Relaxed surfaces of Rb2Ga7Te (R-3m)

Miller indices refer to the conventional cell with roughly a = 6.6 Å, c = 94.8 Å. A slab's termination, or an adsorbate's site, needn't be the most stable one. Unless it was free, the lattice is the bulk crystal's, which may come from another functional.

A (12-35) slab (140 Ga, 40 Rb and 20 Te atoms), relaxed in r2SCAN+rVV10 with the first 69 atoms held:
200
Lattice="17.3524 0 0 -1.2395 30.5914 0 0 0 26.4613" pbc="T T F"
Ga 16.113 1.93 11.464
Ga 7.689 4.606 11.486
Ga 4.958 20.526 11.493
Ga 13.882 23.335 11.535
Ga 5.697 2.928 11.569
Ga 14.626 5.65 11.614
Rb 8.676 14.965 11.558
Ga 11.887 21.656 11.592
Ga 3.477 24.379 11.659
Rb 12.395 10.97 11.808
Rb 2.479 0.693 12.039
Ga 11.394 2.875 12.018
Rb 8.676 19.694 12.115
Ga 0.225 21.599 12.078
Te 12.395 14.417 12.214
Rb 16.113 9.14 12.313
Ga 7.212 7.235 12.35
Ga 13.395 25.959 12.41
Rb 4.958 28.14 12.389
Rb 12.395 17.864 12.62
Ga 3.96 4.455 12.769
Ga 12.902 7.178 12.836
Ga 10.163 23.184 12.814
Ga 10.907 5.499 12.893
Ga 2.479 8.308 12.936
Rb 16.113 13.868 12.87
Ga -0.252 24.228 12.942
Ga 1.74 25.906 12.86
Ga 8.676 26.904 12.964
Ga 13.14 4.403 13.203
Ga 4.675 7.132 13.223
Te 2.479 10.916 13.243
Ga 1.983 23.134 13.241
Ga 7.698 2.725 13.29
Ga 16.609 5.449 13.319
Te 16.113 17.666 13.317
Ga 13.916 21.451 13.337
Ga 10.894 25.858 13.271
Te 8.676 29.587 13.28
Ga 5.451 24.179 13.358
Ga 9.916 1.679 13.596
Ga 1.492 4.355 13.618
Ga 16.113 20.275 13.625
Ga 16.852 2.676 13.701
Ga 8.429 5.399 13.746
Rb 2.479 14.714 13.69
Ga 5.69 21.405 13.724
Ga 7.685 23.084 13.667
Ga 14.632 24.128 13.791
Rb 6.197 10.718 13.94
Rb 13.634 0.442 14.171
Ga 5.197 2.624 14.15
Rb 2.479 19.443 14.247
Ga 11.38 21.348 14.21
Te 6.197 14.166 14.346
Rb 9.916 8.889 14.445
Ga 1.015 6.984 14.482
Ga 7.198 25.708 14.542
Rb 16.113 27.889 14.521
Rb 6.197 17.613 14.752
Ga 15.115 4.203 14.901
Ga 3.966 22.933 14.946
Ga 4.71 5.248 15.026
Ga 6.705 6.926 14.968
Rb 9.916 13.617 15.002
Ga 12.895 25.655 14.992
Ga 13.634 8.057 15.068
Ga 10.903 23.977 15.074
Ga 2.479 26.653 15.096
Ga 2.104 7.197 7.948
Ga 16.167 23.154 7.935
Ga 8.359 25.867 7.907
Ga 9.884 3.918 8.004
Rb 11.026 9.639 8.228
Te 7.673 14.809 8.275
Rb 7.581 18.29 8.275
Ga 7.291 4.141 8.615
Ga 11.514 5.837 8.594
Rb 11.07 14.752 8.554
Ga 16.273 4.874 8.723
Ga -0.239 7.399 8.746
Ga 5.134 23.719 8.733
Ga 0.529 24.862 8.707
Ga 6.04 26.162 8.73
Rb 0.133 28.978 8.81
Ga 12.302 23.104 8.892
Ga 15.032 8.709 8.973
Te 14.587 11.236 9.015
Ga 5.199 2.566 9.142
Ga 2.759 3.277 9.067
Te 11.522 18.334 9.125
Ga 4.07 27.593 9.087
Ga 13.837 4.735 9.154
Ga 8.807 21.944 9.222
Ga 2.729 23.566 9.194
Ga 14.261 24.81 9.199
Ga 3.634 5.822 9.323
Ga 9.848 24.44 9.283
Ga 11.847 3.024 9.377
Ga 7.946 6.493 9.378
Ga 11.033 20.859 9.367
Ga 0.673 21.957 9.408
Te 3.672 30.156 9.411
Rb 0.918 11.236 9.475
Rb 15.017 15.06 9.568
Ga 0.346 3.051 9.785
Rb 14.753 20.195 9.815
Ga 6.412 21.886 9.913
Ga 13.309 7.251 10
Rb 8.543 0.852 10.146
Ga 2.304 26.14 10.148
Rb 5.166 9.333 10.189
Rb 4.736 14.531 10.199
Te 1.088 14.637 10.308
Rb 1.572 18.123 10.434
Ga 10.108 4.698 10.615
Ga 1.856 7.49 10.633
Ga 8.129 26.214 10.602
Rb 11.328 28.402 10.632
Ga 16.308 23.554 10.65
Ga 14.974 26.963 10.79
Ga -0.202 5.932 10.866
Ga 8.832 8.44 10.926
Te 8.624 10.996 10.928
Ga 6.004 24.701 10.91
Ga 5.445 5.731 11.01
Ga 10.958 7.211 10.974
Ga 13.885 2.966 11.102
Ga 2.003 4.789 11.092
Ga 2.758 21.749 11.133
Ga 8.21 23.544 11.147
Ga 11.604 24.492 11.129
Ga -0.114 26.055 11.071
Te 5.122 17.929 11.414
Te 14.883 29.724 11.48
Te 2.464 29.455 15.092
Ga 6.984 4.092 15.438
Ga 10.37 4.971 15.379
Ga 15.851 6.846 15.424
Te 13.21 10.697 15.368
Ga 1.361 2.537 15.498
Ga -0.76 23.797 15.458
Ga 4.709 25.623 15.452
Ga 7.649 21.356 15.583
Ga 13.165 22.855 15.564
Ga 12.604 3.88 15.657
Rb 13.972 14.379 15.662
Ga 1.455 22.649 15.698
Ga 3.622 1.621 15.778
Ga 9.81 20.151 15.759
Rb 7.264 0.182 15.927
Ga 2.281 5.031 15.919
Ga -0.596 21.104 15.909
Ga 8.485 23.871 15.945
Ga 10.486 2.336 15.963
Te 9.97 17.524 16.119
Rb 16.814 10.406 16.207
Te 0.085 13.893 16.298
Ga 16.294 2.454 16.421
Rb 13.537 19.351 16.368
Rb 10.057 27.755 16.401
Rb 3.488 12.758 16.528
Ga 12.187 6.593 16.592
Ga 5.299 21.359 16.553
Rb 3.908 8.279 16.804
Ga 0.904 25.514 16.783
Ga 0.588 6.656 17.169
Ga 7.649 7.754 17.153
Rb 0.505 17.296 17.168
Ga 10.686 22.146 17.219
Ga 6.751 25.573 17.177
Te 13.702 29.015 17.154
Ga 8.743 4.068 17.271
Ga 9.791 6.5 17.335
Ga 14.989 22.758 17.264
Ga 4.369 3.783 17.357
Ga 15.883 5.043 17.361
Te 7.412 10.362 17.378
Ga 4.759 23.868 17.406
Ga 13.428 26.038 17.404
Ga 14.528 0.988 17.474
Ga 15.852 25.282 17.513
Rb 7.004 14.99 17.632
Ga 3.6 19.902 17.606
Ga 6.343 5.505 17.689
Rb -0.127 30.206 17.748
Ga 12.536 2.384 17.818
Ga 13.487 4.804 17.844
Te 4.186 17.387 17.754
Ga 1.472 21.158 17.821
Ga 0.721 3.734 17.859
Ga 2.331 23.684 17.852
Ga 7.078 22.794 17.974
Ga 11.332 24.495 17.951
Rb 11.052 9.642 18.242
Rb 7.516 19.303 18.536
Ga 8.738 24.701 18.529
Ga 2.444 5.419 18.647
Ga 16.447 21.219 18.579
Ga 10.224 2.664 18.693

A (2 1 -3 10) slab (140 Ga, 40 Rb and 20 Te atoms), relaxed in r2SCAN+rVV10 with the first 74 atoms held:
200
Lattice="17.3524 0 0 2.4789 31.2128 0 0 0 26.1934" pbc="T T F"
Ga 1.985 6.533 11.177
Rb 13.634 22.009 11.201
Ga 14.626 7.654 11.348
Ga 2.237 26.749 11.262
Rb 8.676 2.648 11.35
Ga 12.155 28.49 11.429
Ga 7.212 9.395 11.498
Ga 12.643 25.725 11.502
Ga 7.689 6.629 11.584
Ga 7.437 29.567 11.627
Ga 2.479 10.603 11.682
Ga 13.895 4.985 11.832
Rb 6.197 13.212 11.803
Rb 9.916 16.299 11.811
Ga 18.874 24.077 11.75
Ga 17.853 28.594 11.869
Ga 12.902 9.507 11.975
Ga 10.648 24.167 12.129
Ga 5.697 5.08 12.235
Rb 13.634 17.375 12.293
Rb 17.352 20.462 12.301
Ga 9.654 28.689 12.272
Ga 4.675 9.596 12.354
Ga 3.718 23.071 12.422
Ga 16.113 4.106 12.477
Ga 15.861 27.045 12.52
Ga 10.907 7.949 12.602
Ga 16.338 24.279 12.605
Ga 11.394 5.183 12.675
Ga 3.96 6.925 12.841
Ga 8.924 26.02 12.756
Rb 14.873 31.025 12.753
Rb 9.916 11.665 12.903
Ga 4.212 27.141 12.927
Ga 16.609 8.047 13.019
Te 3.718 20.514 13.024
Te 16.113 1.477 13.097
Te 17.352 17.083 13.097
Te 13.634 13.652 13.17
Ga 18.096 26.119 13.174
Ga 13.14 7.025 13.267
Rb 7.437 22.501 13.291
Rb 2.479 3.141 13.44
Ga 8.429 8.146 13.437
Ga 13.393 27.241 13.352
Ga 5.958 28.983 13.518
Ga 1.015 9.887 13.588
Ga 6.445 26.217 13.592
Ga 1.492 7.121 13.674
Ga 18.592 30.06 13.716
Ga 13.634 11.095 13.772
Ga 12.677 24.57 13.84
Ga 7.698 5.477 13.921
Rb 17.352 13.704 13.893
Rb 3.718 16.791 13.901
Ga 11.655 29.086 13.958
Ga 6.705 9.999 14.064
Ga 4.451 24.659 14.219
Ga 16.852 5.572 14.325
Ga 15.83 10.088 14.443
Rb 7.437 17.867 14.382
Rb 11.155 20.954 14.39
Ga 3.457 29.181 14.362
Ga 14.873 23.563 14.511
Ga 9.916 4.599 14.567
Ga 9.663 27.537 14.609
Ga 4.71 8.441 14.691
Ga 10.141 24.771 14.695
Rb 6.197 0.305 14.843
Ga 5.197 5.676 14.765
Ga 2.726 26.512 14.846
Ga 15.115 7.417 14.931
Rb 3.718 12.157 14.992
Ga 15.367 27.633 15.016
Ga 6.444 24.24 7.607
Ga 1.024 5.402 7.882
Ga 5.11 27.72 7.852
Rb 12.335 19.525 8.039
Ga 15.4 8.012 8.292
Rb 8.708 15.941 8.291
Ga 4.194 25.149 8.289
Ga 9.641 5.073 8.53
Ga 15.995 5.472 8.53
Ga 5.249 6.598 8.455
Ga 11.423 6.894 8.492
Ga 15.521 22.914 8.521
Ga 2.853 7.123 8.604
Ga 13.569 27.203 8.626
Ga 2.684 27.71 8.645
Ga 13.541 24.676 8.718
Rb 4.884 10.684 8.797
Te 15.845 20.282 8.886
Te 8.362 12.49 8.972
Ga 8.349 26.042 9.016
Rb 9.976 30.312 9.001
Ga 7.048 4.914 9.096
Ga 7.521 7.799 9.073
Te 12.301 16.18 9.109
Ga 17.535 27.088 9.11
Te 10.947 0.742 9.237
Rb 2.152 21.686 9.162
Ga 13.266 8.783 9.349
Ga 11.079 24.422 9.316
Ga 19.274 25.136 9.251
Ga 13.691 5.969 9.377
Rb 12.035 12.666 9.483
Rb 15.812 16.57 9.494
Rb 14.429 2.041 9.609
Ga 2.698 4.56 9.686
Ga 8.773 10.075 9.715
Ga 6.857 28.029 9.718
Ga 13.665 29.47 9.724
Ga 7.55 23.51 9.752
Ga 17.039 24.249 9.91
Ga 1.728 8.88 10.024
Ga 11.701 4.448 10.104
Ga 10.893 8.96 10.204
Ga 4.979 3.671 10.27
Ga 17.025 7.45 10.293
Ga 15.868 28.468 10.265
Rb 6.506 20.12 10.374
Ga 9.72 22.593 10.419
Ga 5.099 23.867 10.429
Ga 4.706 26.621 10.388
Ga 17.565 4.693 10.504
Rb 2.804 16.578 10.45
Ga 15.133 25.793 10.48
Ga 10.322 26.627 10.65
Ga 10.071 6.473 10.777
Ga 5.368 7.569 10.831
Rb 16.211 11.153 10.862
Te 10.215 20.097 10.939
Rb 3.963 30.565 10.866
Te 6.315 16.698 11.035
Ga 6.94 25.586 11.135
Te 2.458 13.165 11.186
Te 5.141 1.117 11.403
Te 9.732 1.836 14.79
Te 14.894 21.001 15.007
Ga 10.412 8.58 15.058
Te 11.037 17.468 15.158
Rb 13.389 3.601 15.327
Te 7.137 14.069 15.254
Rb 18.493 23.013 15.331
Ga 11.985 26.597 15.363
Ga 7.281 27.693 15.417
Ga 7.03 7.539 15.543
Ga 2.219 8.373 15.713
Rb 14.548 17.588 15.743
Ga 17.14 29.473 15.69
Ga 12.646 7.545 15.806
Ga 12.253 10.299 15.764
Ga 7.632 11.573 15.775
Rb 10.846 14.046 15.82
Ga 1.484 5.698 15.929
Ga 17.68 26.716 15.901
Ga 12.373 30.494 15.924
Ga 6.46 25.206 15.99
Ga 5.651 29.718 16.089
Ga 15.624 25.286 16.169
Ga 17.666 9.917 16.283
Ga 9.802 10.656 16.441
Ga 3.687 4.696 16.469
Ga 10.496 6.137 16.475
Ga 8.58 24.091 16.478
Ga 14.654 29.606 16.507
Rb 0.444 0.912 16.584
Rb 1.54 17.596 16.699
Rb 5.317 21.5 16.71
Ga 4.087 25.382 16.844
Ga 3.662 28.197 16.816
Ga 15.431 9.03 16.943
Ga 6.273 9.744 16.878
Te 3.927 2.211 16.957
Rb 15.2 12.48 17.032
Ga 17.169 7.078 17.084
Te 5.052 17.986 17.084
Ga 9.831 26.367 17.121
Ga 10.304 29.252 17.097
Rb 7.377 3.854 17.192
Ga 9.003 8.124 17.177
Te 8.99 21.676 17.221
Te 1.507 13.884 17.308
Rb 12.468 23.482 17.397
Ga 14.668 6.456 17.548
Ga 3.811 9.49 17.475
Ga 3.784 6.963 17.568
Ga 14.499 27.043 17.59
Ga 1.831 11.252 17.672
Ga 5.929 27.272 17.702
Ga 12.103 27.568 17.738
Ga 18.71 28.694 17.664
Ga 7.712 29.093 17.663
Ga 13.159 9.017 17.905
Rb 8.644 18.225 17.902
Ga 19.305 26.154 17.902
Rb 5.017 14.641 18.154
Ga 12.243 6.446 18.342
Ga 16.328 28.764 18.312
Ga 10.908 9.926 18.586

A (11-20) slab (112 Ga, 32 Rb and 16 Te atoms), relaxed in r2SCAN+rVV10 with the first 64 atoms held:
160
Lattice="11.3598 0 0 3.7866 30.3815 0 0 0 29.6844" pbc="T T F"
Te 0 0 13.203
Rb 3.787 1.541 13.203
Ga 11.36 2.702 13.203
Ga 9.101 3.705 13.203
Ga 5.295 5.362 13.203
Ga 9.845 6.413 13.203
Ga 6.023 8.074 13.203
Ga 3.787 9.208 13.203
Rb 11.36 9.961 13.203
Rb 7.573 11.72 13.203
Te 3.787 11.835 13.203
Rb 11.36 14.723 13.203
Te 7.573 15.191 13.203
Rb 3.787 15.659 13.203
Te 11.36 18.547 13.203
Rb 7.573 18.662 13.203
Rb 3.787 20.42 13.203
Ga 11.36 21.174 13.203
Ga 9.123 22.308 13.203
Ga 5.301 23.968 13.203
Ga 9.852 25.02 13.203
Ga 6.045 26.677 13.203
Ga 3.787 27.68 13.203
Rb 11.36 28.84 13.203
Ga 6.809 3.705 14.526
Ga 3.033 5.362 14.509
Ga 12.117 6.413 14.514
Ga 8.348 8.074 14.545
Ga 6.798 22.308 14.545
Ga 3.029 23.968 14.514
Ga 12.114 25.02 14.509
Ga 8.337 26.677 14.526
Ga 2.668 8.074 15.14
Ga 12.478 22.308 15.14
Ga 1.129 3.705 15.158
Ga 8.712 5.362 15.176
Ga 6.437 6.413 15.17
Ga 8.709 23.968 15.17
Ga 6.434 25.02 15.176
Ga 14.017 26.677 15.158
Te 5.68 0 16.482
Rb 9.466 1.541 16.482
Ga 5.68 2.702 16.482
Ga 3.421 3.705 16.482
Ga 10.975 5.362 16.482
Ga 4.166 6.413 16.482
Ga 11.703 8.074 16.482
Ga 9.466 9.208 16.482
Rb 5.68 9.961 16.482
Rb 1.893 11.72 16.482
Te 9.466 11.835 16.482
Rb 5.68 14.723 16.482
Te 1.893 15.191 16.482
Rb 9.466 15.659 16.482
Te 5.68 18.547 16.482
Rb 13.253 18.662 16.482
Rb 9.466 20.42 16.482
Ga 5.68 21.174 16.482
Ga 3.443 22.308 16.482
Ga 10.981 23.968 16.482
Ga 4.172 25.02 16.482
Ga 11.725 26.677 16.482
Ga 9.466 27.68 16.482
Rb 5.68 28.84 16.482
Ga 3.618 5.24 7.327
Ga 11.528 25.141 7.327
Ga 1.355 6.121 8.231
Ga 13.791 24.26 8.231
Ga 0.932 3.463 8.421
Ga 14.215 26.918 8.421
Ga 2.789 8.305 8.522
Ga 12.357 22.077 8.522
Ga 3.217 3.855 9.64
Ga 11.929 26.527 9.64
Ga 4.195 6.424 9.709
Rb 1.561 11.695 9.684
Rb 13.585 18.687 9.684
Ga 10.951 23.958 9.709
Ga 10.865 5.281 9.807
Ga 11.827 7.961 9.831
Ga 3.32 22.421 9.831
Ga 4.281 25.1 9.807
Rb 5.766 9.846 9.966
Te 9.223 11.678 10.007
Rb 5.453 14.986 10.048
Rb 9.693 15.395 10.048
Te 5.923 18.704 10.007
Rb 9.38 20.536 9.966
Rb 9.387 1.548 10.149
Rb 5.759 28.834 10.149
Te 1.893 15.191 10.166
Te 5.68 0 10.325
Ga 5.283 2.673 10.313
Ga 9.723 9.172 10.287
Ga 5.423 21.209 10.287
Ga 9.863 27.709 10.313
Ga 8.744 5.37 11.043
Ga 6.314 6.366 11.017
Ga 8.832 24.016 11.017
Ga 6.402 25.012 11.043
Ga 1.114 3.725 11.205
Ga 14.033 26.657 11.205
Ga 2.683 7.98 11.279
Ga 12.463 22.401 11.279
Ga 8.236 7.937 11.843
Ga 6.91 22.445 11.843
Ga 6.882 3.773 11.859
Ga 3.096 5.327 11.861
Ga 12.086 6.35 11.895
Ga 3.06 24.031 11.895
Ga 12.05 25.055 11.861
Ga 8.264 26.608 11.859
Ga 1.202 3.773 17.825
Ga 8.776 5.327 17.823
Ga 6.406 6.35 17.79
Ga 2.556 7.937 17.841
Ga 12.59 22.445 17.841
Ga 8.74 24.031 17.79
Ga 6.37 25.055 17.823
Ga 13.944 26.608 17.825
Ga 8.363 7.98 18.405
Ga 6.783 22.401 18.405
Ga 6.794 3.725 18.48
Ga 8.353 26.657 18.48
Ga 3.064 5.37 18.642
Ga 12.082 25.012 18.642
Ga 11.994 6.366 18.667
Ga 3.152 24.016 18.667
Te 0 0 19.359
Ga 10.963 2.673 19.371
Ga 4.043 9.172 19.398
Ga 11.103 21.209 19.398
Ga 4.183 27.709 19.371
Rb 3.707 1.548 19.535
Te 7.573 15.191 19.518
Rb 11.439 28.834 19.535
Rb 11.133 14.986 19.637
Rb 4.013 15.395 19.637
Rb 11.446 9.846 19.718
Te 3.544 11.678 19.678
Te 11.603 18.704 19.678
Rb 3.7 20.536 19.718
Ga 5.185 5.281 19.877
Ga 6.147 7.961 19.853
Ga 8.999 22.421 19.853
Ga 9.961 25.1 19.877
Ga 8.897 3.855 20.045
Ga 9.875 6.424 19.976
Rb 7.241 11.695 20.001
Rb 7.905 18.687 20.001
Ga 5.271 23.958 19.976
Ga 6.249 26.527 20.045
Ga 8.469 8.305 21.162
Ga 6.677 22.077 21.162
Ga 6.612 3.463 21.263
Ga 8.535 26.918 21.263
Ga 7.035 6.121 21.453
Ga 8.111 24.26 21.453
Ga 9.298 5.24 22.357
Ga 5.848 25.141 22.357

A (1 0 -1 10) slab (84 Ga, 24 Rb and 12 Te atoms), relaxed in r2SCAN+rVV10 with the first 48 atoms held:
120
Lattice="6.5586 0 0 0 35.7979 0 0 0 30.1644" pbc="T T F"
Ga 1.956 8.555 12.164
Ga 4.603 8.555 12.164
Ga 3.279 32.558 12.369
Ga 3.279 10.762 12.573
Ga 0 34.048 12.77
Ga 0 12.252 12.975
Ga 1.323 0.457 13.179
Ga 5.235 0.457 13.179
Rb 0 23.303 13.228
Rb 3.279 26.853 13.246
Ga 1.342 14.453 13.368
Ga 5.216 14.453 13.368
Ga 0 29.986 13.525
Ga 0 8.301 13.653
Rb 3.279 3.699 14.29
Ga 1.968 33.759 14.296
Ga 4.591 33.759 14.296
Ga 1.973 11.959 14.493
Ga 4.585 11.959 14.493
Rb 3.279 17.466 14.634
Ga 0 32.131 14.823
Te 0 27.757 14.914
Ga 0 10.347 15.04
Ga 0 1.669 15.125
Te 0 6.008 15.082
Te 3.279 23.907 15.082
Ga 0 15.683 15.341
Te 0 20.057 15.25
Rb 3.279 30.348 15.53
Ga 1.973 0.057 15.671
Ga 4.585 0.057 15.671
Rb 3.279 8.317 15.874
Ga 1.968 14.055 15.868
Ga 4.591 14.055 15.868
Ga 0 3.715 16.511
Ga 0 17.828 16.64
Ga 1.342 33.361 16.796
Ga 5.216 33.361 16.796
Rb 3.279 20.961 16.918
Rb 0 24.511 16.937
Ga 1.323 11.559 16.985
Ga 5.235 11.559 16.985
Ga 0 35.562 17.189
Ga 0 13.766 17.394
Ga 3.279 1.254 17.591
Ga 3.279 15.256 17.796
Ga 1.956 3.461 18
Ga 4.603 3.461 18
Ga 3.279 31.75 8.164
Ga 3.279 27.158 8.296
Ga 1.44 33.552 8.254
Ga 5.118 33.552 8.254
Ga 3.279 9.764 8.418
Ga 1.491 11.64 8.451
Ga 5.067 11.64 8.451
Rb 0 24.141 8.525
Ga 3.279 5.12 8.595
Rb 3.279 20.042 8.799
Ga 1.219 30.729 9.343
Ga 5.34 30.729 9.343
Ga 1.219 8.794 9.593
Ga 5.339 8.794 9.593
Rb 0 0.905 9.748
Rb 0 14.721 9.873
Ga 3.279 29.28 9.865
Te 3.279 25.15 10.11
Ga 3.279 34.48 10.091
Ga 3.279 7.313 10.161
Te 0 21.168 10.243
Ga 3.279 12.639 10.354
Te 3.279 3.317 10.715
Te 3.279 17.142 10.75
Ga 1.31 32.852 10.835
Ga 5.248 32.852 10.835
Rb 0 27.531 10.852
Ga 1.303 10.995 11.031
Ga 5.256 10.995 11.031
Rb 0 5.427 11.375
Ga 3.279 0.733 11.632
Ga 3.279 14.735 11.81
Ga 1.954 30.384 11.952
Ga 4.605 30.384 11.952
Rb 0 18.156 12.099
Rb 3.279 21.733 12.134
Rb 3.279 26.081 18.03
Rb 0 29.658 18.065
Ga 1.954 17.43 18.212
Ga 4.605 17.43 18.212
Ga 3.279 33.078 18.354
Ga 3.279 11.283 18.532
Rb 0 6.589 18.789
Ga 1.303 1.021 19.134
Ga 5.256 1.021 19.134
Ga 1.31 14.962 19.33
Ga 5.248 14.962 19.33
Rb 0 20.283 19.313
Te 3.279 8.699 19.45
Te 3.279 30.672 19.414
Ga 3.279 35.175 19.81
Te 0 26.646 19.921
Ga 3.279 4.703 20.003
Ga 3.279 13.334 20.073
Te 3.279 22.664 20.055
Ga 3.279 18.534 20.299
Rb 0 33.093 20.291
Rb 0 11.111 20.417
Ga 1.219 3.222 20.572
Ga 5.339 3.222 20.572
Ga 1.219 17.085 20.822
Ga 5.34 17.085 20.822
Rb 3.279 27.772 21.365
Ga 3.279 6.896 21.569
Rb 0 23.673 21.639
Ga 1.491 0.377 21.713
Ga 5.067 0.377 21.713
Ga 3.279 2.252 21.746
Ga 1.44 14.262 21.911
Ga 5.118 14.262 21.911
Ga 3.279 20.656 21.868
Ga 3.279 16.064 22

A (01-12) slab (84 Ga, 24 Rb and 12 Te atoms), relaxed in r2SCAN+rVV10 with the first 32 atoms held:
120
Lattice="6.5586 0 0 0 30.6165 0 0 0 34.0799" pbc="T T F"
Ga 1.306 4.291 14.807
Ga 5.253 4.291 14.807
Te 0 10.807 14.859
Ga 0 23.035 14.857
Rb 3.279 27.917 15.084
Rb 0 14.602 15.332
Ga 1.937 6.937 15.504
Ga 4.621 6.937 15.504
Rb 0 19.327 15.921
Ga 3.279 23.939 16.108
Ga 1.956 2.411 16.491
Ga 4.603 2.411 16.491
Ga 3.279 21.157 16.496
Rb 3.279 10.459 16.724
Ga 0 26.531 16.819
Ga 1.311 22.754 17.111
Ga 5.247 22.754 17.111
Ga 1.311 5.053 17.195
Ga 5.247 5.053 17.195
Te 3.279 13.903 17.153
Te 0 29.212 17.153
Ga 0 1.276 17.487
Rb 3.279 17.348 17.583
Ga 3.279 6.649 17.811
Ga 1.956 25.396 17.816
Ga 4.603 25.396 17.816
Ga 3.279 3.868 18.199
Rb 0 8.48 18.385
Ga 1.937 20.87 18.802
Ga 4.621 20.87 18.802
Rb 0 13.205 18.974
Rb 3.279 30.507 19.223
Ga 0 5.835 7.873
Rb 3.279 1.411 8.247
Ga 0 2.996 8.384
Ga 2.041 4.761 8.956
Ga 4.518 4.761 8.956
Ga 3.279 8.712 9.428
Ga 1.266 7.334 9.657
Ga 5.292 7.334 9.657
Ga 0 24.584 9.838
Te 3.279 11.191 9.908
Rb 3.279 14.693 9.866
Rb 0 28.639 10.191
Rb 3.279 20.153 10.485
Ga 1.277 3.012 10.789
Ga 5.282 3.012 10.789
Ga 0 21.767 10.776
Rb 0 11.089 11.105
Ga 2.021 23.409 11.235
Ga 4.538 23.409 11.235
Ga 1.971 5.599 11.441
Ga 4.587 5.599 11.441
Te 3.279 29.794 11.448
Te 0 14.638 11.629
Ga 3.279 27.126 11.673
Ga 3.279 1.992 11.847
Ga 1.244 25.822 11.992
Ga 5.314 25.822 11.992
Ga 0 7.215 12.115
Rb 0 18.041 12.296
Ga 0 4.44 12.549
Rb 3.279 9.155 13.003
Ga 1.319 21.603 13.13
Ga 5.24 21.603 13.13
Rb 3.279 13.77 13.463
Rb 0 0.71 13.697
Ga 3.279 5.48 13.751
Ga 1.998 24.129 13.776
Ga 4.561 24.129 13.776
Te 3.279 17.714 13.898
Ga 3.279 20.356 14.121
Ga 3.279 2.662 14.23
Ga 0 25.778 14.4
Ga 0 8.189 14.477
Te 0 17.034 19.37
Ga 0 4.767 19.45
Ga 1.312 23.528 19.529
Ga 5.247 23.528 19.529
Ga 0 19.632 19.791
Ga 0 2.016 19.892
Ga 3.279 25.16 20.115
Ga 3.279 7.438 20.182
Te 3.279 10.075 20.422
Ga 1.983 3.625 20.545
Ga 4.576 3.625 20.545
Ga 3.279 22.323 20.571
Rb 3.279 14.065 20.845
Rb 0 27.287 20.794
Ga 1.309 6.21 21.172
Ga 5.25 6.21 21.172
Rb 3.279 18.657 21.277
Ga 0 23.376 21.775
Rb 0 9.754 22.009
Ga 0 20.621 22.128
Te 3.279 28.573 22.103
Ga 1.279 1.835 22.299
Ga 5.279 1.835 22.299
Ga 3.279 25.855 22.519
Ga 3.279 0.462 22.727
Te 0 13.138 22.654
Ga 1.977 22.239 22.894
Ga 4.582 22.239 22.894
Ga 2.055 4.471 23.01
Ga 4.503 4.471 23.01
Rb 0 16.691 23.134
Ga 0 6.22 23.588
Ga 1.272 24.856 23.562
Ga 5.287 24.856 23.562
Rb 3.279 7.755 23.803
Ga 0 3.414 23.952
Te 3.279 16.501 24.318
Rb 3.279 13.018 24.417
Ga 1.289 20.33 24.476
Ga 5.27 20.33 24.476
Ga 3.279 18.968 24.832
Ga 2.075 23.181 25.379
Ga 4.483 23.181 25.379
Ga 0 21.987 25.939
Ga 0 24.861 26.05
